Relaxed structures from a DFT study of these cases:
- (benzene)(1,3-cyclohexadiene)ruthenium adsorbed on a full inhibitor layer of (dimethylamino)trimethylsilane (bound by SiMe3(NMe2) + H* → SiC3H9* + C2H7N; 2.8 per nm²) on amorphous SiO2 with 4.1 OH per nm²
- the reaction O-H* + Ru(C6H6)(chd) → O-Ru(C6H6)(chd·H)* (Ru(C6H6)(chd) = (benzene)(1,3-cyclohexadiene)ruthenium) at a full inhibitor layer of (dimethylamino)trimethylsilane (bound by SiMe3(NMe2) + H* → SiC3H9* + C2H7N; 2.8 per nm²) on amorphous SiO2 with 4.1 OH per nm²
- the reaction Ru(C6H6)(chd) → Ru(C6H6)* + chd (Ru(C6H6)(chd) = (benzene)(1,3-cyclohexadiene)ruthenium) at a full inhibitor layer of (dimethylamino)trimethylsilane (bound by SiMe3(NMe2) + H* → SiC3H9* + C2H7N; 2.8 per nm²) on amorphous SiO2 with 4.1 OH per nm²
- (benzene)(1,3-cyclohexadiene)ruthenium adsorbed on a full inhibitor layer of (dimethylamino)trimethylsilane (bound by SiMe3(NMe2) + H* → SiC3H9* + C2H7N; 2.8 per nm²), less one molecule per cell, on amorphous SiO2 with 4.1 OH per nm²
- the reaction O-H* + Ru(C6H6)(chd) → O-Ru(C6H6)(chd·H)* (Ru(C6H6)(chd) = (benzene)(1,3-cyclohexadiene)ruthenium) at a full inhibitor layer of (dimethylamino)trimethylsilane (bound by SiMe3(NMe2) + H* → SiC3H9* + C2H7N; 2.8 per nm²), less one molecule per cell, on amorphous SiO2 with 4.1 OH per nm²
- the reaction Ru(C6H6)(chd) → Ru(C6H6)* + chd (Ru(C6H6)(chd) = (benzene)(1,3-cyclohexadiene)ruthenium) at a full inhibitor layer of (dimethylamino)trimethylsilane (bound by SiMe3(NMe2) + H* → SiC3H9* + C2H7N; 2.8 per nm²), less one molecule per cell, on amorphous SiO2 with 4.1 OH per nm²

They can include metastable forms and reference structures, such as a clean host or a free molecule. Learned potentials proposed many of the starting structures, and made any amorphous part.

A slab (C21H50O60RuSi32), relaxed in r2SCAN+rVV10 with the first 34 atoms held:
164
Lattice="12.0481 0 0 -0.1842 12.0409 0 0 0 30" pbc="T T F"
H 6.495 8.504 6
H 1.397 2.37 6.221
H 5.891 4.253 6.189
H 11.44 11.547 6.236
O 0.269 11.591 6.618
O 0.771 2.226 6.933
O 8.161 3.645 7.092
H 10.633 4.226 7.212
Si 6.606 3.958 7.436
Si 6.571 8.685 7.449
Si 0.771 0.764 7.654
O 7.192 10.182 7.744
H 2.94 4.14 7.884
Si 9.444 3.98 8.027
O 5.941 2.668 8.148
O 7.549 7.546 8.092
O 5.076 8.57 8.086
O 2.237 0.405 8.21
O 6.488 5.182 8.481
O 9.145 0.083 8.704
O 11.695 0.874 8.784
O 9.067 5.368 8.81
O 3.884 10.753 8.875
O 9.703 2.679 8.951
Si 7.654 6.183 8.968
Si 7.948 10.878 9.001
Si 3.326 0.06 9.346
Si 10.2 1.178 9.301
Si 4.285 9.267 9.312
O 8.806 9.659 9.647
O 2.968 8.441 9.835
O 6.863 11.426 10.101
O 5.329 9.28 10.562
O 2.308 11.819 10.685
Si 3.014 4.302 9.328
O 3.039 5.898 9.451
O 4.472 1.161 9.662
Si 5.357 2.515 9.658
O 4.374 3.74 9.993
O 1.796 3.616 10.151
O 7.286 6.453 10.515
Si 2.863 7.019 10.569
O 6.542 2.639 10.763
O 10.335 1.097 10.907
Si 9.21 9.477 11.212
O 1.418 6.778 11.264
O 10.693 10.008 11.5
O 11.738 3.271 11.554
O 4.142 7.036 11.582
O 9.043 3.184 11.746
Si 1.305 3.324 11.67
O 9.005 7.959 11.705
Si 7.112 11.475 11.72
Si 10.451 2.369 11.918
Si 7.668 7.076 11.944
Si 4.971 8.407 11.92
Si 7.602 2.463 11.969
Si 1.993 0.294 12.129
O 7.898 0.878 12.072
O 8.201 10.366 12.092
O 1.973 1.929 12.204
O 0.305 11.837 12.362
O 6.409 7.965 12.532
O 1.708 4.581 12.647
Si 1.18 6.129 12.736
Si 11.384 10.638 12.821
O 5.91 11.215 12.779
O 3.984 9.255 12.876
O 7.975 5.947 13.048
O 11.716 6.147 13.316
O 2.731 11.618 13.26
O 10.695 1.871 13.424
O 7.078 2.874 13.446
O 0.205 9.4 13.401
O 1.944 7.209 13.7
O 10.308 11.307 13.849
Si 3.35 10.284 13.957
Si 1.133 8.48 14.36
Si 5.927 11.325 14.425
Si 10.216 0.753 14.494
H 4.35 3.419 14.622
Si 8.334 6.163 14.624
H 5.23 4.949 14.741
O 9.697 7.043 14.707
O 6.085 0.852 14.804
O 8.669 1.134 14.822
Si 7.268 1.945 14.782
Si 11.226 6.548 14.84
H 6.626 7.568 14.817
H 1.792 1.841 14.927
O 2.273 9.495 14.891
O 4.518 10.738 14.955
O 7.121 10.533 15.139
H 0.835 3.276 15.336
C 4.649 4.216 15.308
O 8.715 4.8 15.396
O 7.101 6.923 15.352
O 0.112 7.771 15.4
H 8.049 4.159 15.726
H 3.742 4.711 15.657
C 1.368 2.418 15.753
O 11.033 0.857 15.855
H 10.562 4.778 15.906
O 11.382 5.296 15.85
O 7.057 2.901 16.071
H 2.206 2.802 16.337
H 9.306 8.656 16.288
H 9.98 10.281 16.434
H 1.908 5.924 16.455
H 1.305 11.27 16.612
Si 5.63 3.548 16.74
Si 0.246 1.368 16.8
C 9.231 9.594 16.836
Si 7.538 10.327 16.759
H 4.429 1.379 16.986
H 3.266 7.976 16.991
H 6.165 8.268 17.126
H 8.529 0.584 17.329
H 6.695 5.678 17.435
C 2.341 6.055 17.439
C 0.939 11.897 17.429
H 5.258 9.744 17.493
H 6.782 0.449 17.568
C 4.705 2.209 17.641
C 6.238 9.263 17.563
C 3.112 7.207 17.739
C 7.546 11.96 17.66
H -0.08 8.967 17.817
H 11.163 3.293 17.909
C 6.2 4.844 17.933
H 9.491 9.397 17.88
H 1.985 0.132 18.043
H 0.275 11.289 18.047
H 3.787 2.637 18.055
H 10.851 6.691 18.14
C 11.543 2.316 18.218
H 1.536 4.19 18.2
C 2.143 5.056 18.428
H 5.284 1.817 18.479
H 5.342 5.247 18.478
H 10.712 1.748 18.644
H 6.474 9.141 18.624
H 6.89 4.415 18.664
H 7.702 11.756 18.724
C -0.072 8.469 18.779
H 0.218 2.482 19.02
C 11.353 7.199 18.957
C 3.572 7.407 19.06
Ru 1.407 7.005 19.19
H 4.076 8.331 19.312
C 2.647 5.248 19.739
H 1.323 9.775 19.756
C 0.68 8.911 19.915
C 3.359 6.425 20.071
C 11.611 6.6 20.234
H 11.323 5.555 20.338
H 2.433 4.517 20.509
H 3.719 6.586 21.078
C 0.084 8.802 21.305
C 11.489 7.422 21.502
H 11.394 9.602 21.458
H 10.432 7.519 21.786
H 0.871 8.968 22.045
H -0.071 6.887 22.32

A slab (C9H36O60Si32), relaxed in r2SCAN+rVV10 with the first 34 atoms held:
137
Lattice="12.0481 0 0 -0.1842 12.0409 0 0 0 27.5" pbc="T T F"
H 6.495 8.504 6
H 1.397 2.37 6.221
H 5.891 4.253 6.189
H 11.44 11.547 6.235
O 0.269 11.591 6.618
O 0.771 2.226 6.933
O 8.161 3.645 7.092
H 10.633 4.226 7.212
Si 6.606 3.958 7.436
Si 6.571 8.685 7.449
Si 0.771 0.764 7.654
O 7.192 10.182 7.743
H 2.94 4.14 7.884
Si 9.444 3.98 8.027
O 5.941 2.668 8.148
O 7.549 7.546 8.092
O 5.076 8.57 8.086
O 2.237 0.405 8.21
O 6.488 5.182 8.481
O 9.145 0.083 8.704
O 11.695 0.874 8.784
O 9.067 5.368 8.81
O 3.884 10.753 8.875
O 9.703 2.679 8.951
Si 7.654 6.183 8.968
Si 7.948 10.878 9
Si 3.326 0.06 9.347
Si 10.2 1.178 9.301
Si 4.285 9.267 9.312
O 8.806 9.659 9.647
O 2.968 8.441 9.835
O 6.863 11.426 10.101
O 5.329 9.28 10.562
O 2.308 11.819 10.685
Si 3.013 4.303 9.329
O 3.031 5.898 9.463
O 4.471 1.162 9.661
Si 5.357 2.516 9.657
O 4.376 3.742 9.99
O 1.798 3.613 10.153
O 7.289 6.451 10.516
Si 2.857 7.023 10.578
O 6.542 2.635 10.764
O 10.34 1.097 10.906
Si 9.219 9.474 11.207
O 1.414 6.784 11.279
O 10.706 10.001 11.477
O 11.741 3.275 11.563
O 4.138 7.042 11.588
O 9.047 3.183 11.738
Si 1.309 3.329 11.675
O 9.01 7.958 11.7
Si 7.121 11.471 11.718
Si 10.455 2.369 11.916
Si 7.672 7.079 11.942
Si 4.972 8.41 11.922
Si 7.608 2.46 11.965
Si 1.997 0.299 12.131
O 7.904 0.876 12.075
O 8.214 10.366 12.086
O 1.974 1.933 12.209
O 0.311 11.837 12.364
O 6.413 7.966 12.529
O 1.718 4.587 12.647
Si 1.188 6.134 12.757
Si 11.389 10.631 12.802
O 5.926 11.203 12.782
O 3.993 9.262 12.882
O 7.986 5.954 13.048
O 2.748 11.631 13.254
O 10.689 1.864 13.421
O 7.098 2.872 13.447
O 11.734 6.132 13.366
O 0.209 9.395 13.383
O 1.951 7.224 13.708
O 10.284 11.29 13.807
Si 3.357 10.297 13.957
Si 1.142 8.499 14.362
Si 5.941 11.317 14.426
Si 10.226 0.727 14.476
H 4.282 3.499 14.58
Si 8.35 6.175 14.622
H 5.24 4.98 14.694
O 9.707 7.059 14.713
O 6.114 0.844 14.798
Si 7.287 1.945 14.782
H 6.635 7.574 14.819
O 8.695 1.146 14.855
Si 11.239 6.576 14.879
O 2.273 9.523 14.887
H 0.635 3.241 15.025
O 4.526 10.748 14.956
O 7.127 10.518 15.151
H 1.894 2.025 15.303
C 4.636 4.273 15.266
O 7.111 6.926 15.35
O 8.723 4.811 15.399
O 0.125 7.807 15.414
H 3.756 4.81 15.632
H 8.043 4.179 15.712
O 11.111 0.754 15.803
C 1.163 2.674 15.793
O 11.391 5.372 15.94
H 10.585 4.84 16.019
O 7.037 2.912 16.06
H 9.321 8.676 16.306
H 1.708 3.399 16.402
H 9.972 10.307 16.458
Si 5.592 3.548 16.687
H 4.402 1.372 16.837
Si -0.017 1.675 16.827
Si 7.523 10.309 16.775
C 9.234 9.609 16.859
H 10.052 3.125 17.2
H 6.258 8.196 17.159
H 8.454 0.584 17.349
H 1.389 11.894 17.332
H 5.238 9.62 17.415
C 4.615 2.2 17.516
H 6.695 5.631 17.451
H 6.709 0.41 17.57
C 6.24 9.209 17.559
C 7.484 11.943 17.675
H 3.657 2.61 17.847
C 10.856 2.726 17.825
C 0.902 0.484 17.919
C 6.132 4.823 17.921
H 9.499 9.412 17.902
H 11.36 3.571 18.299
H 5.124 1.806 18.398
H 5.261 5.271 18.407
H 0.026 11.87 18.454
H 10.38 2.131 18.609
H 6.42 9.147 18.636
H 1.507 1.009 18.662
H 6.753 4.373 18.699
H 7.633 11.749 18.742

A slab (C9H36O60Si32), relaxed in r2SCAN+rVV10 with the first 34 atoms held:
137
Lattice="12.0481 0 0 -0.1842 12.0409 0 0 0 27.5" pbc="T T F"
H 6.495 8.504 6
H 1.397 2.37 6.221
H 5.891 4.253 6.189
H 11.44 11.547 6.235
O 0.269 11.591 6.618
O 0.771 2.226 6.933
O 8.161 3.645 7.092
H 10.633 4.226 7.212
Si 6.606 3.958 7.436
Si 6.571 8.685 7.449
Si 0.771 0.764 7.654
O 7.192 10.182 7.743
H 2.94 4.14 7.884
Si 9.444 3.98 8.027
O 5.941 2.668 8.148
O 7.549 7.546 8.092
O 5.076 8.57 8.086
O 2.237 0.405 8.21
O 6.488 5.182 8.481
O 9.145 0.083 8.704
O 11.695 0.874 8.784
O 9.067 5.368 8.81
O 3.884 10.753 8.875
O 9.703 2.679 8.951
Si 7.654 6.183 8.968
Si 7.948 10.878 9
Si 3.326 0.06 9.347
Si 10.2 1.178 9.301
Si 4.285 9.267 9.312
O 8.806 9.659 9.647
O 2.968 8.441 9.835
O 6.863 11.426 10.101
O 5.329 9.28 10.562
O 2.308 11.819 10.685
Si 3.013 4.302 9.329
O 3.031 5.897 9.464
O 4.471 1.162 9.661
Si 5.357 2.515 9.658
O 4.377 3.742 9.991
O 1.799 3.611 10.152
O 7.289 6.45 10.516
Si 2.856 7.023 10.577
O 6.541 2.632 10.766
O 10.341 1.096 10.906
Si 9.218 9.473 11.207
O 1.413 6.785 11.279
O 10.704 10.001 11.478
O 11.742 3.276 11.565
O 4.137 7.042 11.589
O 9.047 3.182 11.74
Si 1.31 3.328 11.674
O 9.011 7.956 11.701
Si 7.121 11.469 11.719
Si 10.456 2.369 11.916
Si 7.671 7.078 11.943
Si 4.972 8.409 11.922
Si 7.608 2.457 11.966
Si 1.997 0.298 12.13
O 7.906 0.873 12.076
O 8.211 10.362 12.087
O 1.974 1.932 12.209
O 0.311 11.835 12.366
O 6.412 7.966 12.529
O 1.721 4.586 12.645
Si 1.189 6.133 12.755
Si 11.389 10.63 12.802
O 5.925 11.205 12.782
O 3.993 9.262 12.882
O 7.983 5.954 13.051
O 2.746 11.632 13.255
O 10.69 1.864 13.421
O 7.098 2.869 13.448
O 11.737 6.128 13.366
O 0.207 9.393 13.385
O 1.952 7.223 13.707
O 10.285 11.289 13.808
Si 3.356 10.297 13.957
Si 1.142 8.497 14.362
Si 5.939 11.315 14.427
Si 10.227 0.726 14.476
H 4.304 3.513 14.571
Si 8.351 6.175 14.624
H 5.269 4.99 14.691
O 9.71 7.057 14.714
O 6.115 0.842 14.802
Si 7.288 1.942 14.783
H 6.651 7.592 14.837
O 8.696 1.142 14.855
Si 11.242 6.572 14.879
O 2.272 9.522 14.887
H 0.622 3.237 14.993
O 4.524 10.748 14.957
H 1.882 2.003 15.172
O 7.123 10.513 15.152
C 4.655 4.287 15.259
O 8.724 4.811 15.401
O 7.116 6.927 15.358
O 0.127 7.802 15.415
H 3.776 4.831 15.615
C 1.186 2.647 15.718
H 8.047 4.175 15.713
O 11.106 0.756 15.805
O 11.39 5.365 15.938
H 10.58 4.839 16.016
O 7.043 2.91 16.061
H 1.775 3.351 16.311
H 9.299 8.637 16.369
H 9.964 10.27 16.41
Si 5.599 3.555 16.685
H 4.37 1.399 16.824
Si 0.052 1.641 16.794
Si 7.521 10.308 16.777
C 9.229 9.603 16.866
H 6.262 8.194 17.178
H 1.451 11.824 17.165
H 10.15 3.08 17.3
H 8.456 0.583 17.354
H 5.234 9.617 17.408
C 4.609 2.215 17.509
H 6.719 5.624 17.459
H 6.708 0.412 17.56
C 6.237 9.213 17.564
C 7.482 11.944 17.673
C 1.01 0.411 17.805
H 3.664 2.643 17.856
C 10.998 2.692 17.872
C 6.144 4.822 17.924
H 9.512 9.467 17.914
H 11.53 3.545 18.298
H 5.119 1.801 18.381
H 5.276 5.278 18.407
H 0.154 11.795 18.363
H 1.666 0.907 18.524
H 6.41 9.165 18.643
H 10.584 2.102 18.694
H 6.756 4.362 18.704
H 7.621 11.749 18.741

A slab (C21H50O60RuSi32), relaxed in r2SCAN+rVV10 with the first 34 atoms held:
164
Lattice="12.0481 0 0 -0.1842 12.0409 0 0 0 30" pbc="T T F"
H 6.495 8.504 6
H 1.397 2.37 6.221
H 5.891 4.253 6.189
H 11.44 11.547 6.235
O 0.269 11.591 6.618
O 0.771 2.226 6.933
O 8.161 3.645 7.092
H 10.633 4.226 7.212
Si 6.606 3.958 7.436
Si 6.571 8.685 7.449
Si 0.771 0.764 7.654
O 7.192 10.182 7.744
H 2.94 4.14 7.884
Si 9.444 3.98 8.027
O 5.941 2.668 8.148
O 7.549 7.546 8.092
O 5.076 8.57 8.086
O 2.237 0.405 8.21
O 6.488 5.182 8.481
O 9.145 0.083 8.704
O 11.695 0.874 8.784
O 9.067 5.368 8.81
O 3.884 10.753 8.875
O 9.703 2.679 8.951
Si 7.654 6.183 8.968
Si 7.948 10.878 9.001
Si 3.326 0.06 9.346
Si 10.2 1.178 9.301
Si 4.285 9.267 9.312
O 8.806 9.659 9.647
O 2.968 8.441 9.835
O 6.863 11.426 10.101
O 5.329 9.28 10.562
O 2.308 11.819 10.685
Si 3.002 4.311 9.331
O 2.975 5.903 9.493
O 4.465 1.169 9.664
Si 5.351 2.525 9.655
O 4.373 3.757 9.983
O 1.794 3.6 10.144
O 7.312 6.467 10.516
Si 2.822 7.033 10.61
O 6.545 2.65 10.752
O 10.354 1.118 10.909
Si 9.221 9.504 11.21
O 1.395 6.784 11.359
O 10.691 10.081 11.473
O 11.767 3.288 11.591
O 4.128 7.043 11.595
O 9.056 3.197 11.739
Si 1.338 3.334 11.678
O 9.039 7.987 11.705
Si 7.119 11.489 11.714
Si 10.468 2.391 11.924
Si 7.713 7.086 11.943
Si 4.991 8.395 11.918
Si 7.613 2.477 11.952
Si 2.021 0.316 12.123
O 7.91 0.892 12.058
O 8.204 10.38 12.095
O 2.025 1.946 12.201
O 0.324 11.898 12.377
O 6.429 7.943 12.527
O 1.792 4.578 12.65
Si 1.212 6.102 12.847
Si 11.399 10.689 12.794
O 5.911 11.237 12.766
O 4.028 9.253 12.891
O 8.075 5.955 13.017
O 2.782 11.631 13.224
O 0.245 9.442 13.313
O 10.695 1.891 13.434
O 7.07 2.888 13.422
O 11.861 5.961 13.646
O 1.971 7.256 13.738
O 10.331 11.342 13.846
Si 3.382 10.302 13.941
Si 1.132 8.546 14.329
H 4.352 2.989 14.372
Si 5.935 11.349 14.407
Si 10.201 0.783 14.496
H 5.057 4.604 14.463
Si 8.471 6.041 14.599
H 1.776 1.037 14.717
O 6.084 0.873 14.782
O 8.653 1.163 14.823
Si 7.258 1.979 14.765
O 9.8 6.944 14.783
H 6.677 7.33 14.841
O 2.281 9.552 14.867
C 4.494 3.853 15.026
O 4.536 10.758 14.958
Si 11.34 6.528 15.141
O 7.141 10.568 15.111
H 1.214 2.628 15.225
H 3.506 4.266 15.228
O 8.814 4.602 15.22
O 7.2 6.72 15.371
O 0.109 7.948 15.408
C 1.592 1.666 15.585
H 8.125 4.121 15.709
O 10.959 0.882 15.901
H 2.347 6.238 15.871
H 9.536 8.947 15.991
H 2.559 1.823 16.06
O 6.966 2.914 16.063
H 10.003 10.625 16.234
O 11.527 5.596 16.4
H 0.412 10.447 16.403
Si 5.43 3.406 16.575
C 9.392 9.817 16.63
Si 0.348 0.875 16.711
Si 7.628 10.355 16.699
H 2.235 3.992 16.942
H 4.55 1.094 16.988
C 2.313 6.17 16.951
H 9.668 7.067 17.102
H 6.554 8.139 17.098
H 6.069 5.714 17.225
H 2.224 8.317 17.215
C 0.616 11.172 17.19
H 8.444 0.646 17.343
H 5.426 9.48 17.364
H 1.681 11.109 17.432
H 10.157 4.194 17.477
C 6.459 9.146 17.504
H 6.722 0.359 17.622
C 4.665 2.016 17.561
C 2.249 4.881 17.555
H 9.776 9.583 17.625
C 5.642 4.844 17.724
H 8.091 5.41 17.717
C 2.215 7.35 17.699
C 7.527 11.947 17.668
H 3.682 2.312 17.934
H 0.038 2.929 18.032
H 4.673 5.132 18.127
H 0.046 10.861 18.07
Ru 0.469 5.979 18.248
C 9.503 6.949 18.168
C 0.129 1.868 18.261
H 5.288 1.805 18.435
H 8.799 7.74 18.444
C 9.85 4.445 18.494
C 8.858 5.6 18.46
H 6.28 4.572 18.566
H 6.647 9.094 18.58
H 7.729 11.716 18.72
H 11.278 1.558 18.801
H 0.984 1.725 18.928
H 9.374 3.553 18.917
C 2.158 4.782 18.959
C 10.769 7.161 18.96
C 1.987 7.232 19.1
H 11.017 8.187 19.22
H 2.11 3.812 19.437
C 11.035 4.817 19.354
H 8.36 5.659 19.436
C 2.058 5.96 19.736
H 1.819 8.12 19.698
C 11.16 6.142 19.863
H 11.47 4.023 19.955
H 1.917 5.885 20.807
H 11.666 6.354 20.799

A slab (C15H42O60RuSi32), relaxed in r2SCAN+rVV10 with the first 34 atoms held:
150
Lattice="12.0481 0 0 -0.1842 12.0409 0 0 0 30" pbc="T T F"
H 6.495 8.504 6
H 1.397 2.37 6.221
H 5.891 4.253 6.189
H 11.44 11.547 6.235
O 0.269 11.591 6.618
O 0.771 2.226 6.933
O 8.161 3.645 7.092
H 10.633 4.226 7.212
Si 6.606 3.958 7.436
Si 6.571 8.685 7.449
Si 0.771 0.764 7.654
O 7.192 10.182 7.744
H 2.94 4.14 7.884
Si 9.444 3.98 8.027
O 5.941 2.668 8.148
O 7.549 7.546 8.092
O 5.076 8.57 8.086
O 2.237 0.405 8.21
O 6.488 5.182 8.481
O 9.145 0.083 8.704
O 11.695 0.874 8.784
O 9.067 5.368 8.81
O 3.884 10.753 8.875
O 9.703 2.679 8.951
Si 7.654 6.183 8.968
Si 7.948 10.878 9.001
Si 3.326 0.06 9.346
Si 10.2 1.178 9.301
Si 4.285 9.267 9.312
O 8.806 9.659 9.647
O 2.968 8.441 9.835
O 6.863 11.426 10.101
O 5.329 9.28 10.562
O 2.308 11.819 10.685
Si 3.016 4.302 9.328
O 3.045 5.898 9.454
O 4.472 1.161 9.661
Si 5.359 2.514 9.658
O 4.376 3.739 9.99
O 1.799 3.622 10.156
O 7.278 6.454 10.512
Si 2.864 7.02 10.569
O 6.542 2.637 10.763
O 10.336 1.094 10.906
Si 9.209 9.469 11.211
O 1.417 6.779 11.261
O 11.73 3.274 11.543
O 10.696 9.991 11.495
O 4.137 7.042 11.589
Si 1.296 3.325 11.67
O 8.998 7.951 11.704
Si 7.117 11.473 11.721
O 9.043 3.182 11.751
Si 10.451 2.366 11.916
Si 7.655 7.075 11.941
Si 4.968 8.412 11.921
Si 7.601 2.459 11.972
Si 1.996 0.297 12.13
O 7.904 0.877 12.068
O 8.206 10.364 12.089
O 1.962 1.931 12.206
O 0.313 11.824 12.358
O 6.406 7.971 12.532
O 1.687 4.583 12.653
Si 1.175 6.131 12.732
Si 11.386 10.632 12.812
O 5.925 11.216 12.791
O 3.985 9.265 12.874
O 7.941 5.934 13.041
O 11.693 6.164 13.289
O 2.745 11.634 13.259
O 10.709 1.866 13.419
O 7.077 2.869 13.449
O 0.203 9.389 13.396
O 1.931 7.21 13.699
O 10.305 11.301 13.831
Si 3.366 10.303 13.956
Si 1.159 8.498 14.352
Si 5.948 11.321 14.44
Si 10.229 0.747 14.487
Si 8.297 6.158 14.615
O 9.643 7.076 14.655
O 6.11 0.846 14.825
O 8.686 1.142 14.816
Si 7.282 1.948 14.789
H 4.231 3.514 14.841
Si 11.163 6.601 14.772
H 6.578 7.545 14.85
H 5.185 5.004 14.898
O 2.283 9.515 14.883
O 4.531 10.744 14.959
O 7.135 10.513 15.15
H 1.936 1.958 15.221
O 8.745 4.823 15.399
O 7.064 6.889 15.362
O 0.084 7.796 15.373
H 0.755 3.252 15.482
C 4.628 4.287 15.505
H 8.094 4.16 15.727
O 11.058 0.826 15.838
H 3.779 4.815 15.949
O 11.401 5.399 15.858
C 1.333 2.468 15.978
O 7.085 2.919 16.068
H 10.589 4.913 16.079
H 9.939 10.015 16.193
H 1.431 11.306 16.524
H 9.223 8.454 16.589
H 2.017 2.97 16.666
Si 5.696 3.549 16.834
Si 7.551 10.29 16.772
Si 0.218 1.28 16.876
C 9.228 9.51 16.851
H 4.536 1.361 17.032
H 6.126 8.278 17.103
H 8.645 0.507 17.333
Ru 0.45 6.766 17.355
C 0.935 11.774 17.378
H 6.888 0.471 17.522
H 6.827 5.642 17.533
H 5.253 9.759 17.525
C 6.224 9.259 17.57
C 4.806 2.172 17.713
H 2.358 8.841 17.725
C 7.618 11.933 17.651
H 0.248 11.037 17.803
H 9.615 9.585 17.872
C 6.372 4.787 18.037
H 3.88 2.564 18.143
H 10.959 3.016 18.079
H 4.136 7.075 18.115
H 1.703 11.986 18.127
C 2.066 7.886 18.156
C 11.434 2.067 18.341
C 3.09 6.855 18.303
H 5.395 1.759 18.534
H 6.464 9.096 18.625
H 10.663 1.405 18.745
H 7.126 4.322 18.678
H 5.581 5.172 18.685
C 2.651 5.631 18.673
H 7.73 11.741 18.723
H 3.319 4.787 18.818
C 1.213 5.487 18.878
H 0.815 4.49 19.042
C 0.909 7.884 19.019
H 0.101 2.268 19.142
H 0.389 8.793 19.298
C 0.449 6.591 19.404
H 11.596 6.447 19.989
